Relaxed point defects in LaInSe2 (R-3m)

Each is one defect in a periodic cell, named by the atoms that it adds and removes. Nearby atoms may have rearranged, and its site needn't be the most stable one. Unless it was free, the lattice is the bulk crystal's, which may come from another functional.

One Se vacancy (In12La12Se23, charge +2), loosely relaxed in r2SCAN+rVV10:
47
Lattice="-8.7121 2.515 -7.6072 -2.178 -8.8024 -7.6072 -10.8901 1.2575 7.6072" pbc="T T T"
In -10.918 -3.93 -11.595
Se -6.485 -6.26 -9.309
Se -13.118 -2.505 -9.291
Se -8.664 -2.486 -9.314
La -10.886 -1.276 -7.667
La -17.454 -5.009 -7.605
La -13.219 -4.957 -7.59
La -8.557 -4.943 -7.618
La -15.204 -1.244 -7.528
Se -8.787 -7.49 -6.118
Se -10.881 -3.864 -6.123
Se -4.329 -7.574 -5.984
Se -19.664 -3.812 -5.958
Se -8.726 0.038 -5.994
Se -15.239 -3.784 -5.923
Se -6.534 -3.769 -5.94
Se -12.919 0.086 -5.879
In -10.799 1.308 -4.029
In -6.683 1.313 -3.997
In -10.853 -6.26 -3.923
In -15.227 -6.273 -3.756
In -6.572 -6.305 -3.722
In -17.397 -2.504 -3.72
In -13.018 -2.483 -3.704
In -8.753 -2.53 -3.715
In -4.403 -2.532 -3.736
In -15.191 1.284 -3.705
Se -13.067 -4.99 -1.697
Se -6.555 -1.305 -1.669
Se -2.227 -1.281 -1.712
Se -17.392 2.503 -1.699
Se -8.66 -4.99 -1.623
Se -10.979 -1.266 -1.578
Se -15.185 -1.221 -1.616
Se -13.117 2.443 -1.585
La -15.211 -3.774 0.006
La -10.898 -3.81 0.014
La -8.73 -0.163 0.026
La -17.411 0.036 -0.001
La -4.364 0.019 -0.049
La -13.078 -0.003 0.163
Se -10.781 1.327 1.564
Se -8.713 -2.509 1.687
Se -13.055 -2.67 1.805
Se -15.373 1.352 1.794
In -10.871 -1.245 3.853
La -10.907 1.253 7.48

One Se vacancy (In12La12Se23, charge -2, atomic moments summing to 0.9 μB), loosely relaxed in r2SCAN+rVV10:
47
Lattice="-8.7121 2.515 -7.6072 -2.178 -8.8024 -7.6072 -10.8901 1.2575 7.6072" pbc="T T T"
In -10.945 -3.532 -11.051
In -11.018 -6.241 -9.756
Se -6.613 -6.355 -9.357
Se -13.118 -2.491 -9.178
Se -8.741 -2.478 -9.193
La -8.757 -5.04 -7.662
La -17.491 -5.052 -7.626
La -13.115 -5.052 -7.65
La -6.545 -1.262 -7.609
La -10.929 -1.249 -7.494
La -8.772 2.478 -7.502
Se -8.731 -7.563 -5.995
Se -4.44 -7.473 -6.041
Se -19.632 -3.766 -5.967
Se -10.929 -3.828 -5.953
Se -6.489 -3.819 -6.04
Se -15.31 -3.804 -5.942
Se -8.696 -0.057 -5.925
Se -13.181 -0.016 -5.944
In -4.227 -2.719 -4.001
In -15.321 -6.426 -3.92
In -6.46 -6.367 -3.912
In -17.54 -2.543 -3.911
In -13.067 -2.525 -3.884
In -15.305 1.303 -3.852
In -10.942 -6.379 -3.769
In -8.716 -2.516 -3.788
In -6.655 1.209 -3.606
Se -10.837 -1.351 -1.791
Se -15.344 -1.24 -1.827
Se -13.161 2.622 -1.763
Se -13.074 -5.148 -1.725
Se -8.766 -5.081 -1.714
Se -6.584 -1.305 -1.679
Se -17.51 2.514 -1.654
Se -2.202 -1.315 -1.624
La -13.054 0.03 -0.31
La -15.283 -3.8 -0.187
La -10.937 -3.807 -0.079
La -6.605 -3.797 -0.012
La -8.762 -0.031 -0.039
La -4.388 -0.03 -0.013
Se -13.146 -2.415 1.336
Se -15.151 1.177 1.542
Se -8.79 -2.552 1.643
Se -10.976 1.192 1.56
In -11.195 -1.475 3.76

One Se vacancy (In12La12Se23, charge +1, atomic moments summing to 0.3 μB), loosely relaxed in r2SCAN+rVV10:
47
Lattice="-8.7121 2.515 -7.6072 -2.178 -8.8024 -7.6072 -10.8901 1.2575 7.6072" pbc="T T T"
In -10.913 -3.947 -11.467
Se -6.506 -6.266 -9.295
Se -13.082 -2.518 -9.297
Se -8.683 -2.501 -9.302
La -8.68 -5.009 -7.652
La -17.442 -5.017 -7.601
La -13.104 -5.014 -7.609
La -4.338 -5.032 -7.59
La -10.878 -1.274 -7.641
La -15.227 -1.236 -7.589
Se -4.337 -7.572 -5.966
Se -8.745 -7.514 -6.032
Se -15.203 -3.776 -5.978
Se -10.88 -3.815 -6.03
Se -6.583 -3.794 -5.979
Se -8.723 0.029 -5.965
Se -19.638 -3.795 -5.944
Se -12.988 0.045 -5.934
In -10.867 -6.269 -3.894
In -10.79 1.31 -3.92
In -6.692 1.327 -3.865
In -15.244 -6.27 -3.778
In -6.563 -6.297 -3.752
In -17.401 -2.504 -3.752
In -4.385 -2.527 -3.763
In -13.033 -2.487 -3.728
In -8.741 -2.529 -3.747
In -15.203 1.278 -3.735
Se -13.069 -5.001 -1.671
Se -6.55 -1.26 -1.691
Se -2.207 -1.273 -1.693
Se -17.399 2.505 -1.679
Se -8.689 -5.012 -1.649
Se -10.934 -1.262 -1.615
Se -15.22 -1.241 -1.631
Se -13.094 2.484 -1.618
La -10.889 -3.793 0.015
La -17.421 0.024 0.007
La -8.721 -0.046 0.004
La -4.367 0.012 -0.037
La -13.078 -0.003 0.083
Se -8.697 -2.477 1.639
Se -10.835 1.291 1.62
Se -13.054 -2.591 1.737
Se -15.307 1.31 1.732
In -10.874 -1.261 3.834
La -10.89 1.252 7.531

One Se vacancy (In12La12Se23, charge -1, atomic moments summing to 0.4 μB), loosely relaxed in r2SCAN+rVV10:
47
Lattice="-8.7121 2.515 -7.6072 -2.178 -8.8024 -7.6072 -10.8901 1.2575 7.6072" pbc="T T T"
La -10.902 -6.292 -15.018
In -10.948 -4.642 -10.72
Se -6.578 -6.282 -9.37
Se -13.013 -2.653 -9.354
Se -8.725 -2.551 -9.375
La -10.877 -1.261 -7.693
La -17.431 -5.018 -7.646
La -8.66 -4.997 -7.642
La -13.1 -5.071 -7.527
Se -4.458 -7.446 -6.052
Se -6.495 -3.747 -6.055
Se -13.114 -0.029 -6.079
Se -8.7 -7.495 -6.017
Se -10.859 -3.793 -6.034
Se -19.509 -3.692 -5.978
Se -15.252 -3.704 -6.034
Se -8.695 -0.132 -6.049
In -4.314 -2.496 -4.067
In -17.482 -2.54 -3.976
In -6.461 -6.323 -3.918
In -13.066 -2.44 -3.911
In -8.715 -2.434 -3.933
In -15.19 1.245 -3.887
In -15.284 -6.323 -3.783
In -10.887 -6.277 -3.719
In -7.194 1.506 -3.061
In -10.326 1.562 -2.631
Se -15.179 -1.207 -1.772
Se -10.849 -1.225 -1.762
Se -13.066 2.545 -1.766
Se -13.038 -5.104 -1.67
Se -8.748 -5.045 -1.738
Se -2.112 -1.212 -1.673
Se -6.614 -1.145 -1.749
Se -17.479 2.588 -1.669
La -6.53 -3.761 -0.19
La -15.219 -3.762 -0.123
La -10.885 -3.765 -0.051
La -17.413 0.031 -0.113
La -13.024 0.034 -0.055
La -4.354 0.011 -0.069
La -8.754 0.026 0.091
Se -13.081 -2.489 1.579
Se -8.659 -2.543 1.568
Se -15.232 1.242 1.582
Se -10.93 1.248 1.773
In -10.939 -1.262 3.839

One Se vacancy (In12La12Se23, charge -3, atomic moments summing to 0.5 μB), loosely relaxed in r2SCAN+rVV10:
47
Lattice="-8.7121 2.515 -7.6072 -2.178 -8.8024 -7.6072 -10.8901 1.2575 7.6072" pbc="T T T"
La -10.883 -6.281 -14.971
In -11.094 -4.732 -10.79
Se -13.027 -2.57 -9.357
Se -6.378 -6.285 -9.311
Se -8.636 -2.384 -9.324
La -8.67 -5.005 -7.91
La -10.872 -1.27 -7.658
La -13.134 -5.094 -7.644
La -17.436 -5.01 -7.608
Se -8.748 -7.443 -6.13
Se -10.824 -3.859 -6.141
Se -6.535 -3.768 -6.107
Se -15.256 -3.703 -6.054
Se -4.445 -7.435 -5.989
Se -19.516 -3.703 -5.969
Se -8.669 -0.138 -6.002
Se -13.097 -0.018 -6.025
In -4.308 -2.492 -4.058
In -17.512 -2.558 -3.975
In -6.502 -6.31 -3.887
In -13.073 -2.548 -3.856
In -8.724 -2.463 -3.896
In -15.241 -6.302 -3.791
In -10.855 -6.255 -3.779
In -15.279 1.284 -3.835
In -7.436 1.483 -3.149
In -10.239 1.601 -2.298
Se -10.95 -1.5 -1.858
Se -15.16 -1.209 -1.762
Se -13.326 2.601 -1.847
Se -8.71 -5.021 -1.702
Se -6.558 -1.177 -1.75
Se -13.058 -5.132 -1.629
Se -2.107 -1.213 -1.629
Se -17.509 2.586 -1.626
La -12.903 0.106 -0.198
La -6.516 -3.755 -0.149
La -10.891 -3.771 -0.016
La -15.175 -3.72 -0.039
La -17.346 0.036 -0.05
La -8.799 -0.032 -0.012
La -4.349 0.025 -0.03
Se -8.664 -2.569 1.557
Se -13.029 -2.373 1.585
Se -15.117 1.226 1.582
Se -10.88 1.272 1.774
In -10.905 -1.237 3.814

One La vacancy (In12La11Se24, charge -3), relaxed in r2SCAN+rVV10:
47
Lattice="-8.7121 2.515 -7.6072 -2.178 -8.8024 -7.6072 -10.8901 1.2575 7.6072" pbc="T T T"
In -10.917 -3.851 -11.574
Se -6.479 -6.285 -9.355
Se -8.685 -2.468 -9.353
Se -10.954 -6.324 -9.289
Se -13.084 -2.535 -9.264
La -8.729 -5.038 -7.768
La -10.854 -1.212 -7.68
La -13.072 -5.014 -7.61
La -15.241 -1.258 -7.608
La -17.471 -5.032 -7.538
Se -6.601 -3.815 -6.086
Se -13.003 0.039 -6.059
Se -8.689 -7.504 -6.049
Se -10.844 -3.779 -6.043
Se -4.532 -7.464 -5.853
Se -15.214 -3.764 -5.95
Se -8.729 -0.2 -5.846
Se -19.406 -3.658 -5.731
In -6.598 -6.276 -4.068
In -8.736 -2.586 -4.061
In -17.317 -2.452 -3.984
In -10.897 1.253 -3.999
In -6.619 1.273 -3.97
In -15.157 -6.297 -3.644
In -10.879 -6.282 -3.615
In -4.451 -2.574 -3.632
In -13.037 -2.442 -3.552
In -15.176 1.249 -3.548
Se -2.365 -1.369 -1.883
Se -13.041 -4.827 -1.767
Se -17.239 2.437 -1.761
Se -6.556 -1.267 -1.662
Se -8.766 -5.066 -1.556
Se -10.928 -1.249 -1.572
Se -13.08 2.475 -1.567
Se -15.17 -1.213 -1.527
La -4.298 0.005 -0.079
La -15.212 -3.824 -0.006
La -8.699 -0.015 -0.006
La -17.452 0.053 -0.004
La -10.91 -3.816 0.063
La -13.042 0.012 0.151
Se -13.085 -2.562 1.736
Se -8.687 -2.492 1.652
Se -15.293 1.258 1.739
Se -10.817 1.295 1.676
In -10.855 -1.173 3.959

One In vacancy (In11La12Se24, charge -1), loosely relaxed in r2SCAN+rVV10:
47
Lattice="-8.7121 2.515 -7.6072 -2.178 -8.8024 -7.6072 -10.8901 1.2575 7.6072" pbc="T T T"
In -10.886 -3.784 -11.407
Se -6.556 -6.268 -9.262
Se -8.697 -2.551 -9.257
Se -13.068 -2.532 -9.272
Se -10.89 -6.294 -9.236
La -17.44 -5.027 -7.666
La -13.049 -5.039 -7.559
La -4.356 -5.039 -7.6
La -10.878 -1.265 -7.629
La -6.535 -1.257 -7.59
La -8.731 -5.05 -7.543
Se -4.329 -7.575 -5.972
Se -19.598 -3.774 -5.988
Se -15.259 -3.775 -5.962
Se -13.031 0.015 -5.964
Se -8.717 0.029 -5.965
Se -8.672 -7.576 -5.935
Se -6.542 -3.785 -5.912
Se -10.893 -3.729 -5.941
In -15.2 -6.272 -3.819
In -6.58 -6.315 -3.812
In -13.047 -2.552 -3.813
In -8.752 -2.556 -3.785
In -17.43 -2.523 -3.793
In -4.354 -2.521 -3.807
In -15.271 1.293 -3.802
In -10.878 1.257 -3.833
In -6.538 1.262 -3.811
Se -13.103 -5.006 -1.674
Se -8.674 -5.014 -1.671
Se -15.28 -1.278 -1.658
Se -6.55 -1.255 -1.668
Se -2.17 -1.252 -1.706
Se -10.878 -1.245 -1.657
Se -17.414 2.46 -1.681
Se -13.051 2.511 -1.658
La -10.884 -3.79 -0.056
La -6.528 -3.767 -0.004
La -13.081 -0.012 -0.006
La -4.364 0.007 -0.024
La -8.702 0.01 0.052
Se -13.05 -2.53 1.652
Se -8.717 -2.531 1.652
Se -10.925 1.232 1.65
Se -15.241 1.275 1.654
In -10.842 -1.233 3.801
La -10.859 1.26 7.532

One interstitial Se atom (In12La12Se25, charge -2), relaxed in r2SCAN+rVV10:
49
Lattice="-8.7121 2.515 -7.6072 -2.178 -8.8024 -7.6072 -10.8901 1.2575 7.6072" pbc="T T T"
La -10.857 -6.268 -14.987
In -10.825 -3.703 -11.425
Se -10.921 -6.299 -9.37
Se -12.855 -2.509 -9.284
Se -6.639 -6.376 -9.198
Se -8.841 -2.544 -9.193
La -17.423 -4.999 -7.76
La -13.068 -5.012 -7.685
La -8.782 -5.061 -7.628
La -10.871 -1.26 -7.405
Se -15.252 -3.637 -6.173
Se -6.595 -3.817 -6.113
Se -8.768 -7.528 -5.858
Se -10.911 -3.824 -5.853
Se -19.437 -3.677 -5.946
Se -13.225 -0.086 -5.871
Se -4.36 -7.416 -5.845
Se -8.603 -0.066 -5.834
In -17.358 -2.469 -4.059
In -6.487 -6.212 -3.911
In -8.627 -2.516 -3.904
In -10.954 -6.329 -3.841
In -15.342 -6.078 -3.838
In -13.187 -2.561 -3.834
In -4.555 -2.624 -3.84
In -15.357 1.18 -3.829
In -6.447 1.29 -3.81
In -10.961 1.226 -3.628
Se -8.698 -5.029 -1.821
Se -13.057 -5.178 -1.662
Se -10.967 -1.195 -1.655
Se -6.429 -1.076 -1.682
Se -15.156 -1.2 -1.59
Se -13.057 2.418 -1.645
Se -17.535 2.585 -1.641
Se -2.155 -1.236 -1.123
La -6.469 -3.731 -0.275
La -10.866 -3.793 -0.168
La -15.263 -3.809 -0.132
La -17.459 0.002 -0.107
La -8.697 -0.003 -0.083
La -4.361 0.024 0.197
La -13.068 -0.007 0.341
Se -8.609 -2.584 1.419
Se -13.049 -2.846 1.505
Se -15.505 1.431 1.531
Se -10.619 1.415 1.551
Se -13.051 -0.031 3.276
In -10.699 -1.459 3.786

One interstitial Se atom (In12La12Se25, charge -1, atomic moments summing to 0.7 μB), relaxed in r2SCAN+rVV10:
49
Lattice="-8.7121 2.515 -7.6072 -2.178 -8.8024 -7.6072 -10.8901 1.2575 7.6072" pbc="T T T"
In -10.755 -3.776 -11.443
Se -10.824 -6.248 -9.356
Se -12.903 -2.403 -9.421
Se -6.682 -6.299 -9.018
Se -8.796 -2.632 -9.015
La -13.082 -4.962 -7.856
La -17.456 -5.034 -7.807
La -4.401 -5.04 -7.56
La -6.563 -1.296 -7.55
La -8.727 2.506 -7.573
La -8.795 -5.075 -7.374
La -10.896 -1.278 -7.403
Se -15.258 -3.7 -6.245
Se -19.522 -3.727 -6.037
Se -13.229 -0.092 -5.889
Se -8.84 -7.667 -5.836
Se -4.299 -7.521 -5.846
Se -11.068 -3.82 -5.841
Se -6.545 -3.784 -5.805
Se -8.664 0.036 -5.844
In -17.435 -2.523 -3.968
In -11.077 -6.393 -3.862
In -15.629 -5.792 -3.852
In -6.51 -6.307 -3.849
In -13.257 -2.541 -3.809
In -8.712 -2.482 -3.846
In -15.368 1.108 -3.794
In -6.46 1.378 -3.814
In -3.981 -2.316 -3.71
In -10.948 1.226 -3.748
Se -8.735 -5.042 -1.862
Se -6.359 -1.17 -1.811
Se -13.191 -5.093 -1.693
Se -11.029 -1.222 -1.692
Se -17.535 2.434 -1.69
Se -13.112 2.377 -1.692
Se -15.226 -1.244 -1.507
Se -2.277 -1.309 -1.27
La -6.5 -3.751 -0.274
La -10.912 -3.801 -0.204
La -8.661 -0.036 -0.242
La -4.382 0.01 0.206
La -13.039 0.016 0.287
Se -10.568 1.451 1.349
Se -8.659 -2.558 1.358
Se -13.009 -2.747 1.601
Se -15.413 1.426 1.606
Se -12.392 0.376 3.226
In -10.637 -1.85 3.769

One interstitial La atom (In12La13Se24, charge +3), loosely relaxed in r2SCAN+rVV10:
49
Lattice="-8.7121 2.515 -7.6072 -2.178 -8.8024 -7.6072 -10.8901 1.2575 7.6072" pbc="T T T"
La -10.864 -6.275 -15.16
In -10.896 -3.763 -11.43
Se -10.88 -6.281 -9.332
Se -6.482 -6.274 -9.283
Se -13.124 -2.478 -9.267
Se -8.668 -2.476 -9.283
La -13.072 -5.027 -7.665
La -17.415 -4.991 -7.629
La -8.726 -5.041 -7.65
La -4.37 -5.014 -7.555
La -10.879 -1.288 -7.552
La -15.265 -1.269 -7.535
La -6.527 -1.281 -7.548
Se -8.751 -7.527 -5.975
Se -19.603 -3.775 -5.958
Se -10.89 -3.815 -5.976
Se -4.346 -7.548 -5.922
Se -15.223 -3.779 -5.871
Se -6.581 -3.806 -5.918
Se -13.047 0.008 -5.94
Se -8.716 0.007 -5.922
In -12.997 -2.482 -3.905
In -15.179 1.299 -3.909
In -10.825 1.295 -3.911
In -10.886 -6.287 -3.824
In -6.616 -6.323 -3.818
In -8.79 -2.571 -3.818
In -17.481 -2.548 -3.82
In -6.528 1.251 -3.821
In -15.216 -5.642 -3.569
In -4.95 -2.845 -3.617
Se -15.422 -1.356 -1.763
Se -10.75 -1.36 -1.771
Se -13.085 2.687 -1.771
Se -13.099 -4.988 -1.654
Se -8.7 -5.02 -1.659
Se -6.53 -1.322 -1.654
Se -17.402 2.458 -1.648
Se -2.192 -1.262 -1.508
La -13.078 -0.005 -0.6
La -8.714 -0.005 -0.059
La -10.859 -3.784 -0.019
La -4.375 0.025 0.064
Se -11 1.191 1.43
Se -13.036 -2.37 1.479
Se -15.1 1.215 1.481
Se -8.707 -2.493 1.738
La -13.053 0.004 3.223
In -10.312 -1.546 4.047

One interstitial La atom (In12La13Se24, charge +2, atomic moments summing to 0.4 μB), loosely relaxed in r2SCAN+rVV10:
49
Lattice="-8.7121 2.515 -7.6072 -2.178 -8.8024 -7.6072 -10.8901 1.2575 7.6072" pbc="T T T"
La -10.866 -6.278 -15.152
In -10.892 -3.76 -11.436
Se -10.881 -6.281 -9.342
Se -6.505 -6.291 -9.273
Se -13.069 -2.495 -9.262
Se -8.694 -2.485 -9.276
La -13.078 -5.024 -7.664
La -17.412 -4.998 -7.638
La -8.731 -5.041 -7.648
La -4.366 -5.009 -7.586
La -15.252 -1.261 -7.578
La -6.522 -1.284 -7.572
La -10.881 -1.291 -7.543
Se -6.574 -3.807 -5.968
Se -8.751 -7.528 -5.945
Se -4.349 -7.53 -5.926
Se -19.598 -3.773 -5.948
Se -15.226 -3.766 -5.924
Se -10.896 -3.814 -5.947
Se -13.062 -0.002 -5.929
Se -8.698 -0.002 -5.924
In -13.029 -2.493 -3.894
In -15.202 1.282 -3.902
In -10.839 1.286 -3.909
In -10.89 -6.29 -3.822
In -6.603 -6.305 -3.821
In -8.766 -2.57 -3.819
In -17.474 -2.546 -3.804
In -6.525 1.252 -3.829
In -15.219 -5.602 -3.573
In -4.992 -2.877 -3.596
Se -15.393 -1.34 -1.779
Se -10.77 -1.347 -1.795
Se -13.082 2.663 -1.798
Se -8.701 -5.019 -1.671
Se -6.519 -1.27 -1.652
Se -13.069 -5.012 -1.643
Se -17.408 2.485 -1.642
Se -2.192 -1.263 -1.492
La -13.073 0.001 -0.519
La -8.711 -0.011 -0.058
La -10.861 -3.777 -0.02
La -4.384 0.024 0.069
Se -13.04 -2.38 1.49
Se -15.113 1.22 1.491
Se -10.993 1.194 1.452
Se -8.695 -2.499 1.692
La -13.069 0.001 3.259
In -10.291 -1.564 4.039

One interstitial In atom (In13La12Se24, charge +3), loosely relaxed in r2SCAN+rVV10:
49
Lattice="-8.7121 2.515 -7.6072 -2.178 -8.8024 -7.6072 -10.8901 1.2575 7.6072" pbc="T T T"
La -10.873 -6.278 -15.18
In -10.888 -3.767 -11.467
Se -6.584 -6.419 -9.339
Se -10.893 -6.287 -9.349
Se -8.85 -2.494 -9.342
Se -13.096 -2.424 -9.166
La -8.725 -5.035 -7.754
La -17.433 -5.004 -7.73
La -13.063 -5.05 -7.614
La -15.316 -1.303 -7.357
La -10.825 -1.297 -7.401
Se -6.45 -3.723 -6.171
Se -8.765 -7.451 -5.963
Se -4.303 -7.418 -5.984
Se -10.834 -3.865 -5.963
Se -19.593 -3.769 -5.987
Se -8.573 -0.022 -5.991
Se -15.278 -3.904 -5.922
Se -13.067 -0.003 -5.868
In -4.349 -2.511 -5.192
In -15.227 -6.354 -3.892
In -10.901 -6.29 -3.873
In -17.507 -2.565 -3.87
In -13.029 -2.595 -3.865
In -15.296 1.333 -3.87
In -10.803 1.304 -3.861
In -6.529 1.258 -3.862
In -6.551 -6.217 -3.834
In -8.663 -2.561 -3.841
In -4.356 -2.51 -2.54
Se -15.249 -1.263 -1.858
Se -13.021 -5.124 -1.76
Se -10.762 -1.298 -1.807
Se -17.486 2.605 -1.764
Se -13.037 2.645 -1.81
Se -8.656 -4.991 -1.653
Se -6.472 -1.325 -1.553
Se -2.258 -1.303 -1.549
La -12.997 0.041 -0.377
La -15.247 -3.85 -0.318
La -17.49 0.035 -0.326
La -10.876 -3.793 -0.114
La -8.727 0.022 -0.008
La -4.354 0.073 0.215
Se -13.124 -2.443 1.433
Se -15.214 1.173 1.43
Se -10.947 1.224 1.525
Se -8.837 -2.476 1.682
In -10.936 -1.212 3.717

One interstitial In atom (In13La12Se24, charge +1), loosely relaxed in r2SCAN+rVV10:
49
Lattice="-8.7121 2.515 -7.6072 -2.178 -8.8024 -7.6072 -10.8901 1.2575 7.6072" pbc="T T T"
La -10.874 -6.275 -15.117
In -10.871 -3.743 -11.489
Se -10.863 -6.276 -9.326
Se -6.513 -6.31 -9.287
Se -13.085 -2.466 -9.291
Se -8.722 -2.492 -9.286
La -17.423 -5.025 -7.681
La -13.052 -5.031 -7.688
La -8.713 -5.031 -7.648
La -15.257 -1.266 -7.583
La -10.881 -1.271 -7.535
Se -8.747 -7.526 -5.968
Se -15.243 -3.782 -5.957
Se -10.892 -3.811 -5.971
Se -19.55 -3.744 -5.964
Se -4.362 -7.508 -5.912
Se -6.568 -3.782 -5.944
Se -13.087 -0.016 -5.909
Se -8.683 -0.017 -5.915
In -10.92 -6.3 -3.872
In -17.42 -2.519 -3.859
In -6.494 1.257 -3.876
In -6.583 -6.321 -3.831
In -13.051 -2.489 -3.838
In -8.771 -2.533 -3.835
In -15.214 1.261 -3.843
In -10.862 1.273 -3.815
In -15.228 -5.858 -3.664
In -4.731 -2.732 -3.645
Se -13.113 -5.064 -1.679
Se -8.692 -5.018 -1.7
Se -15.278 -1.27 -1.709
Se -10.882 -1.26 -1.723
Se -6.5 -1.296 -1.683
Se -17.477 2.51 -1.687
Se -13.069 2.523 -1.728
Se -2.173 -1.252 -1.413
La -10.883 -3.776 -0.075
La -13.077 -0.004 -0.095
La -8.702 0.011 -0.076
La -15.246 -3.761 0.002
La -17.422 0.001 -0.004
La -4.368 0.01 0.076
Se -13.038 -2.593 1.55
Se -15.299 1.318 1.549
Se -10.83 1.295 1.518
Se -8.716 -2.51 1.646
In -13.065 -0.011 3.293
In -10.502 -1.481 3.947

One interstitial In atom (In13La12Se24, charge +2, atomic moments summing to 0.7 μB), relaxed in r2SCAN+rVV10:
49
Lattice="-8.7121 2.515 -7.6072 -2.178 -8.8024 -7.6072 -10.8901 1.2575 7.6072" pbc="T T T"
La -10.881 -6.279 -15.121
In -10.887 -3.732 -11.505
Se -10.852 -6.269 -9.335
Se -6.466 -6.321 -9.328
Se -13.127 -2.435 -9.292
Se -8.709 -2.443 -9.33
La -17.431 -5.031 -7.676
La -13.049 -5.035 -7.698
La -8.693 -5.019 -7.68
La -15.279 -1.277 -7.524
La -10.891 -1.276 -7.536
Se -8.747 -7.496 -5.998
Se -19.565 -3.754 -5.959
Se -10.867 -3.828 -6.002
Se -4.365 -7.502 -5.912
Se -15.239 -3.859 -5.9
Se -6.537 -3.769 -5.905
Se -13.086 -0.014 -5.904
Se -8.68 -0.026 -5.917
In -10.91 -6.296 -3.914
In -6.493 1.237 -3.889
In -6.604 -6.316 -3.831
In -8.775 -2.559 -3.836
In -17.436 -2.526 -3.848
In -13.025 -2.484 -3.827
In -15.197 1.279 -3.83
In -10.859 1.273 -3.828
In -15.221 -5.871 -3.641
In -4.722 -2.729 -3.605
Se -13.143 -5.068 -1.709
Se -8.69 -5.018 -1.654
Se -15.284 -1.277 -1.731
Se -10.86 -1.278 -1.726
Se -6.489 -1.347 -1.683
Se -17.497 2.481 -1.713
Se -13.072 2.551 -1.732
Se -2.181 -1.257 -1.415
La -13.072 0.001 -0.202
La -10.89 -3.781 -0.067
La -8.699 0.018 -0.087
La -15.242 -3.748 0.009
La -17.406 -0.006 0.004
La -4.375 0.008 0.076
Se -10.865 1.272 1.525
Se -13.042 -2.51 1.563
Se -15.23 1.273 1.561
Se -8.781 -2.467 1.709
In -13.064 0.002 3.335
In -10.518 -1.452 3.966

Se in place of one La atom (In12La11Se25, charge +1), loosely relaxed in r2SCAN+rVV10:
48
Lattice="-8.7121 2.515 -7.6072 -2.178 -8.8024 -7.6072 -10.8901 1.2575 7.6072" pbc="T T T"
In -10.832 -3.791 -11.416
Se -10.841 -6.259 -9.209
Se -6.567 -6.305 -9.183
Se -13.045 -2.485 -9.247
Se -8.743 -2.54 -9.185
La -17.456 -5.016 -7.688
La -4.345 -5.07 -7.604
La -13.076 -5.029 -7.603
La -15.256 -1.267 -7.609
La -6.561 -1.23 -7.616
La -8.69 -5.017 -7.482
La -10.878 -1.22 -7.528
Se -19.804 -3.889 -6.12
Se -4.121 -7.657 -6.028
Se -15.286 -3.783 -5.957
Se -8.684 0.251 -6.026
Se -8.702 -7.588 -5.898
Se -10.92 -3.749 -5.896
Se -6.429 -3.71 -5.859
Se -13.142 -0.047 -5.815
In -13.147 -2.731 -3.858
In -4.241 -2.447 -3.905
In -15.465 1.298 -3.858
In -15.266 -6.354 -3.799
In -10.943 -6.323 -3.803
In -8.637 -2.297 -3.758
In -10.836 1.286 -3.804
In -6.519 1.319 -3.806
In -6.312 -6.333 -3.742
In -17.543 -2.589 -3.713
Se -8.639 -4.998 -1.806
Se -15.35 -1.324 -1.744
Se -10.859 -1.284 -1.717
Se -13.076 2.549 -1.714
Se -13.097 -5.289 -1.577
Se -6.497 -1.253 -1.643
Se -17.654 2.619 -1.581
Se -1.978 -1.145 -1.495
La -10.889 -3.813 -0.091
La -13.082 -0.016 -0.128
La -8.715 -0.009 0.005
Se -0.005 -0.004 -0.001
La -4.318 -0.014 0.073
Se -8.736 -2.552 1.646
Se -13.038 -2.504 1.567
Se -10.942 1.225 1.612
Se -15.22 1.264 1.567
In -10.949 -1.246 3.807

Se in place of one La atom (In12La11Se25, charge -1), relaxed in r2SCAN+rVV10:
48
Lattice="-8.7121 2.515 -7.6072 -2.178 -8.8024 -7.6072 -10.8901 1.2575 7.6072" pbc="T T T"
In -10.804 -3.83 -11.561
Se -10.93 -6.302 -9.275
Se -6.517 -6.311 -9.277
Se -13.102 -2.551 -9.255
Se -8.751 -2.488 -9.291
La -8.741 -5.041 -7.669
La -10.904 -1.202 -7.658
La -4.352 -5.068 -7.565
La -13.064 -5.032 -7.582
La -17.45 -4.987 -7.542
Se -4.168 -7.71 -6.107
Se -6.628 -3.786 -6.06
Se -8.73 0.223 -6.109
Se -8.692 -7.578 -5.99
Se -10.873 -3.723 -5.967
Se -15.204 -3.754 -5.934
Se -13.123 -0.015 -5.861
Se -19.205 -3.548 -5.626
In -17.232 -2.399 -3.901
In -8.685 -2.369 -3.881
In -15.332 1.294 -3.92
In -10.832 1.301 -3.878
In -6.526 1.366 -3.948
In -15.262 -6.407 -3.667
In -10.935 -6.325 -3.749
In -6.446 -6.334 -3.701
In -13.096 -2.659 -3.739
In -4.551 -2.639 -3.702
Se -2.576 -1.491 -1.976
Se -8.664 -5.025 -1.741
Se -6.572 -1.284 -1.668
Se -10.911 -1.318 -1.642
Se -13.093 2.54 -1.621
Se -13.048 -5.28 -1.49
Se -15.153 -1.252 -1.548
Se -17.631 2.689 -1.49
La -4.323 -0.041 -0.064
Se -13.057 -7.542 -0.018
La -6.541 -3.779 -0.001
La -17.439 0.027 -0.042
La -8.724 -0.009 -0.031
La -10.864 -3.836 0.053
La -13.039 0.006 0.058
Se -13.03 -2.553 1.677
Se -8.678 -2.481 1.652
Se -15.268 1.274 1.663
Se -10.85 1.266 1.67
In -10.984 -1.208 3.949
